Relaxed structures: R-3c Al2O3(01-12) on Cmc21 Ge2ON2(010)

2 cells of Al2O3(01-12) on 1 of Ge2ON2(010), with [01-1-1] along [001]; the film is strained by −0.1% and −2.1% in the plane and +1.1% along its normal. The learned potential PET-MAD placed the film on the substrate, for up to three pairs of terminations. DFT then relaxed up to 6 Å on each side of the interface, with the rest of the substrate held and the rest of the film rigid, and the same atoms of each slab alone.

The interface (40 Al, 28 Ge, 28 N and 74 O atoms), relaxed in r2SCAN+rVV10:
170
Lattice="5.1091 0 0 0 9.3015 0 0 0 50.4" pbc="T T F"
O 0.582 4.654 6.895
N 3.266 2.849 6.96
N 3.267 6.454 6.96
Ge 4.915 3.132 7.313
Ge 4.918 6.178 7.309
O 2.805 0.001 7.671
Ge 2.592 1.68 8.151
Ge 2.595 7.623 8.151
N 0.803 2.072 8.373
N 0.805 7.232 8.375
N 3.321 1.869 9.859
N 3.323 7.434 9.861
Ge 0.008 1.625 9.989
Ge 0.01 7.679 9.989
O 0.497 0.002 10.425
O 2.974 4.651 10.532
Ge 2.573 3.017 11.07
Ge 2.573 6.285 11.07
N 0.778 2.733 11.225
N 0.779 6.571 11.226
N 3.332 2.742 12.712
N 3.332 6.56 12.712
Ge 0.016 3.03 12.859
Ge 0.016 6.272 12.859
O 3.016 0 13.42
O 0.462 4.651 13.384
Ge 2.571 1.621 13.945
Ge 2.571 7.68 13.945
N 0.777 1.909 14.092
N 0.777 7.392 14.092
N 3.332 1.909 15.585
N 3.332 7.392 15.585
Ge 0.016 1.621 15.732
Ge 0.016 7.68 15.732
O 0.462 0 16.257
O 3.016 4.651 16.293
Ge 2.571 3.03 16.818
Ge 2.571 6.272 16.818
N 0.777 2.742 16.965
N 0.777 6.56 16.965
N 3.332 2.742 18.459
N 3.332 6.56 18.459
Ge 0.016 3.03 18.606
Ge 0.016 6.272 18.606
O 0.462 4.651 19.131
O 3.016 0 19.167
Ge 2.571 1.621 19.691
Ge 2.571 7.68 19.691
N 0.777 1.909 19.839
N 0.777 7.392 19.839
N 3.328 1.968 21.312
N 3.352 7.356 21.319
Ge 0.003 1.631 21.472
Ge 0.027 7.676 21.482
O 0.431 0.005 22.002
O 3.029 4.668 22.345
Ge 2.535 2.993 22.61
Ge 2.605 6.351 22.649
N 0.745 2.729 22.725
N 0.811 6.583 22.727
N 3.311 2.399 24.151
N 3.462 6.946 24.195
Ge 0.047 6.232 24.349
Ge 5.057 2.873 24.378
O 4.966 4.561 24.787
Ge 2.463 1.879 25.642
Ge 2.554 7.614 25.62
N 0.678 1.86 25.684
N 0.989 6.764 25.761
O 2.89 0.154 25.962
O 3.391 2.843 27.021
O 3.483 7.493 27.218
Al 0.168 2.19 27.51
O 0.94 3.8 27.464
Al 0.24 6.875 27.534
O 0.98 8.479 27.541
Al 2.596 4.386 27.787
Al 2.662 9.138 27.802
O 4.113 5.36 28.26
O 4.155 0.782 28.354
O 1.632 1.317 28.404
O 1.613 5.915 28.407
Al 0.432 4.483 29.091
Al 3.07 6.762 29.133
Al 0.465 9.134 29.13
Al 3.062 2.106 29.212
O 4.761 2.872 29.481
O 2.316 3.733 29.523
O 4.789 7.489 29.479
O 2.349 8.408 29.542
O 0.575 0.526 30.838
O 0.569 5.167 30.825
O 3.137 6.054 30.843
O 3.137 1.403 30.88
Al 4.907 2.148 31.196
Al 2.346 4.453 31.203
Al 4.901 6.787 31.186
Al 2.355 9.089 31.221
O 1.246 3.025 31.924
O 3.799 3.56 31.941
O 1.244 7.671 31.926
O 3.805 8.205 31.945
Al 2.696 2.132 32.654
Al 0.142 4.448 32.656
Al 2.696 6.783 32.654
Al 0.142 9.099 32.656
O 1.916 0.516 33.008
O 4.469 1.412 33.006
O 1.916 5.167 33.008
O 4.469 6.063 33.006
O 2.781 2.843 34.362
O 0.224 3.737 34.363
O 2.781 7.494 34.362
O 0.224 8.388 34.363
Al 4.55 2.123 34.715
Al 1.997 4.457 34.716
Al 4.55 6.773 34.715
Al 1.997 9.108 34.716
O 3.447 0.696 35.439
O 0.894 1.233 35.439
O 3.447 5.346 35.439
O 0.894 5.884 35.439
Al 2.345 2.123 36.164
Al 4.899 4.457 36.163
Al 2.345 6.774 36.164
Al 4.899 9.108 36.163
O 4.118 2.841 36.517
O 1.562 3.738 36.515
O 4.118 7.492 36.517
O 1.562 8.389 36.515
O 4.984 0.518 37.871
O 2.427 1.412 37.872
O 4.984 5.168 37.871
O 2.427 6.063 37.872
Al 4.2 2.132 38.225
Al 1.644 4.448 38.224
Al 4.2 6.783 38.225
Al 1.644 9.099 38.224
O 0.541 3.021 38.948
O 3.097 3.559 38.948
O 0.541 7.672 38.948
O 3.097 8.21 38.948
Al 1.993 2.132 39.67
Al 4.548 4.449 39.67
Al 1.993 6.782 39.67
Al 4.548 9.099 39.67
O 1.208 0.523 40.049
O 3.762 1.405 40.048
O 1.208 5.174 40.049
O 3.762 6.056 40.048
O 2.05 2.849 41.343
O 4.604 3.731 41.342
O 2.05 7.499 41.343
O 4.604 8.381 41.342
Al 3.846 2.106 41.779
Al 1.292 4.474 41.779
Al 3.846 6.757 41.779
Al 1.292 9.125 41.779
O 2.736 0.703 42.557
O 0.182 1.224 42.557
O 2.736 5.354 42.557
O 0.182 5.875 42.557
Al 1.669 2.253 43.093
Al 4.222 4.326 43.092
Al 1.669 6.904 43.093
Al 4.222 8.976 43.092
O 3.324 2.869 43.505
O 0.77 3.71 43.505
O 3.324 7.519 43.505
O 0.77 8.361 43.505

The strained slab of R-3c Al2O3(01-12) alone (40 Al and 60 O atoms), relaxed in r2SCAN+rVV10:
100
Lattice="5.1091 0 0 0 9.3015 0 0 0 30.24" pbc="T T F"
O 3.564 2.872 7.06
O 1.01 3.715 7.06
O 3.565 7.523 7.06
O 1.01 8.366 7.06
Al 0.114 2.256 7.467
Al 2.669 4.332 7.468
Al 0.115 6.907 7.467
Al 2.669 8.983 7.468
O 4.155 0.708 8.009
O 1.6 1.23 8.009
O 4.155 5.358 8.009
O 1.6 5.88 8.009
Al 3.048 2.112 8.781
Al 0.493 4.476 8.781
Al 3.048 6.762 8.781
Al 0.494 9.127 8.781
O 4.846 2.851 9.218
O 2.291 3.737 9.218
O 4.846 7.502 9.218
O 2.291 8.387 9.218
O 0.575 0.526 10.509
O 3.129 1.411 10.509
O 0.575 5.176 10.509
O 3.129 6.061 10.509
Al 4.899 2.135 10.894
Al 2.344 4.453 10.894
Al 4.899 6.785 10.894
Al 2.344 9.103 10.894
O 1.24 3.026 11.619
O 3.794 3.562 11.619
O 1.239 7.677 11.619
O 3.794 8.212 11.619
Al 2.69 2.136 12.329
Al 0.135 4.452 12.331
Al 2.69 6.786 12.329
Al 0.135 9.103 12.331
O 1.909 0.52 12.683
O 4.462 1.416 12.682
O 1.909 5.171 12.683
O 4.462 6.067 12.682
O 2.774 2.847 14.038
O 0.217 3.741 14.038
O 2.774 7.497 14.038
O 0.217 8.392 14.038
Al 4.543 2.126 14.39
Al 1.99 4.461 14.391
Al 4.543 6.777 14.39
Al 1.99 9.112 14.391
O 3.441 0.7 15.114
O 0.888 1.237 15.114
O 3.441 5.35 15.114
O 0.888 5.888 15.114
Al 2.338 2.127 15.84
Al 4.892 4.461 15.839
Al 2.338 6.777 15.84
Al 4.892 9.112 15.839
O 4.111 2.845 16.192
O 1.556 3.741 16.191
O 4.111 7.496 16.192
O 1.556 8.392 16.191
O 4.977 0.521 17.547
O 2.42 1.416 17.547
O 4.977 5.172 17.547
O 2.42 6.066 17.547
Al 4.193 2.135 17.9
Al 1.637 4.452 17.899
Al 4.193 6.786 17.9
Al 1.637 9.102 17.899
O 0.534 3.025 18.623
O 3.09 3.562 18.623
O 0.534 7.676 18.623
O 3.09 8.213 18.623
Al 1.986 2.135 19.346
Al 4.542 4.452 19.346
Al 1.986 6.786 19.346
Al 4.542 9.103 19.346
O 1.201 0.527 19.724
O 3.755 1.409 19.723
O 1.201 5.178 19.724
O 3.755 6.06 19.723
O 2.043 2.852 21.018
O 4.598 3.734 21.018
O 2.043 7.503 21.018
O 4.598 8.385 21.018
Al 3.839 2.11 21.454
Al 1.285 4.478 21.455
Al 3.839 6.76 21.454
Al 1.285 9.128 21.455
O 2.73 0.707 22.233
O 0.175 1.228 22.233
O 2.73 5.358 22.233
O 0.175 5.879 22.233
Al 1.662 2.256 22.768
Al 4.215 4.329 22.768
Al 1.662 6.907 22.768
Al 4.215 8.98 22.768
O 3.317 2.872 23.181
O 0.763 3.714 23.18
O 3.317 7.523 23.181
O 0.763 8.364 23.18

The interface (40 Al, 28 Ge, 28 N and 74 O atoms), relaxed in r2SCAN+rVV10:
170
Lattice="5.1091 0 0 0 9.3015 0 0 0 50.4" pbc="T T F"
O 3.156 0.003 6.553
N 0.742 1.792 7.186
N 0.745 7.508 7.189
Ge 2.404 1.405 7.347
Ge 2.405 7.902 7.346
N 3.365 1.955 8.729
N 3.366 7.345 8.727
Ge 0.056 1.617 8.848
Ge 0.057 7.69 8.849
O 3.008 4.651 9.434
O 0.296 0.002 9.556
Ge 2.566 3.051 9.982
Ge 2.565 6.25 9.982
N 0.783 2.75 10.107
N 0.782 6.555 10.107
N 3.338 2.751 11.605
N 3.337 6.552 11.603
Ge 0.023 3.03 11.744
Ge 0.021 6.271 11.744
O 3.016 0 12.301
O 0.462 4.651 12.265
Ge 2.571 1.621 12.826
Ge 2.571 7.68 12.826
N 0.777 1.909 12.973
N 0.777 7.392 12.973
N 3.332 1.909 14.466
N 3.332 7.392 14.466
Ge 0.016 1.621 14.613
Ge 0.016 7.68 14.613
O 0.462 0 15.138
O 3.016 4.651 15.174
Ge 2.571 3.03 15.699
Ge 2.571 6.272 15.699
N 0.777 2.742 15.846
N 0.777 6.56 15.846
N 3.332 2.742 17.34
N 3.332 6.56 17.34
Ge 0.016 3.03 17.487
Ge 0.016 6.272 17.487
O 3.016 0 18.048
O 0.462 4.651 18.012
Ge 2.571 1.621 18.573
Ge 2.571 7.68 18.573
N 0.777 1.909 18.72
N 0.777 7.392 18.72
N 3.332 1.909 20.213
N 3.332 7.392 20.213
Ge 0.016 1.621 20.36
Ge 0.016 7.68 20.36
O 0.462 0 20.885
O 3.016 4.651 20.921
Ge 2.573 3.024 21.447
Ge 2.578 6.277 21.452
N 0.782 2.726 21.605
N 0.781 6.537 21.561
N 3.338 2.712 23.072
N 3.344 6.615 23.086
Ge 0.008 3.008 23.238
Ge 0.013 6.235 23.177
O 0.426 4.628 23.753
O 2.965 0.047 23.988
Ge 2.602 1.727 24.431
N 0.799 7.259 24.448
Ge 2.584 7.667 24.41
N 0.803 1.963 24.53
Ge 5.025 1.511 26.027
N 3.417 2.339 25.954
N 3.284 7.322 26.037
Ge 5.064 7.333 26.029
O 0.383 9.04 26.417
O 0.829 6.332 27.354
O 0.882 1.719 27.601
Al 2.739 2.316 27.8
O 3.468 5.393 27.789
Al 2.706 7.001 27.82
O 3.509 0.719 27.884
Al 0.01 4.806 28.123
Al 0.085 0.047 28.206
O 1.525 3.84 28.591
O 4.128 3.267 28.69
O 1.582 8.399 28.721
O 4.166 7.867 28.762
Al 2.953 4.702 29.423
Al 2.984 0.066 29.482
Al 0.484 2.433 29.463
Al 0.484 7.072 29.571
O 2.196 1.699 29.831
O 2.174 6.303 29.834
O 4.862 0.788 29.9
O 4.834 5.445 29.859
O 0.545 3.135 31.18
O 3.093 4.014 31.16
O 0.549 7.783 31.23
O 3.096 8.661 31.188
Al 2.31 2.399 31.528
Al 4.864 4.731 31.546
Al 2.321 7.036 31.542
Al 4.873 0.097 31.575
O 1.213 0.982 32.293
O 3.763 1.515 32.274
O 1.208 5.623 32.286
O 3.767 6.159 32.268
Al 2.661 0.086 33
Al 0.107 2.403 33.001
Al 2.661 4.737 33
Al 0.107 7.053 33.001
O 1.88 3.121 33.353
O 4.434 4.018 33.352
O 1.88 7.772 33.353
O 4.434 8.668 33.352
O 2.746 0.798 34.708
O 0.189 1.692 34.708
O 2.746 5.448 34.708
O 0.189 6.343 34.708
Al 4.515 0.077 35.06
Al 1.962 2.412 35.061
Al 4.515 4.728 35.06
Al 1.962 7.062 35.061
O 3.412 3.301 35.785
O 0.859 3.839 35.784
O 3.412 7.952 35.785
O 0.859 8.489 35.784
Al 2.309 0.077 36.51
Al 4.864 2.412 36.509
Al 2.309 4.728 36.51
Al 4.864 7.062 36.509
O 4.083 0.796 36.862
O 1.527 1.692 36.861
O 4.083 5.447 36.862
O 1.527 6.343 36.861
O 4.948 3.123 38.217
O 2.391 4.017 38.217
O 4.948 7.774 38.217
O 2.391 8.668 38.217
Al 4.165 0.086 38.57
Al 1.608 2.402 38.569
Al 4.165 4.737 38.57
Al 1.608 7.053 38.569
O 0.505 0.976 39.294
O 3.062 1.513 39.293
O 0.505 5.626 39.294
O 3.062 6.164 39.293
Al 1.958 0.086 40.016
Al 4.513 2.403 40.016
Al 1.958 4.737 40.016
Al 4.513 7.054 40.016
O 1.172 3.128 40.394
O 3.727 4.011 40.394
O 1.172 7.779 40.394
O 3.727 8.661 40.394
O 2.015 0.803 41.689
O 4.569 1.685 41.688
O 2.015 5.454 41.689
O 4.569 6.336 41.688
Al 3.811 0.06 42.124
Al 1.256 2.428 42.125
Al 3.811 4.711 42.124
Al 1.256 7.079 42.125
O 2.701 3.308 42.903
O 0.147 3.829 42.903
O 2.701 7.959 42.903
O 0.147 8.48 42.903
Al 1.633 0.207 43.438
Al 4.187 2.28 43.438
Al 1.633 4.858 43.438
Al 4.187 6.931 43.438
O 3.288 0.823 43.851
O 0.734 1.665 43.85
O 3.288 5.474 43.851
O 0.734 6.315 43.85
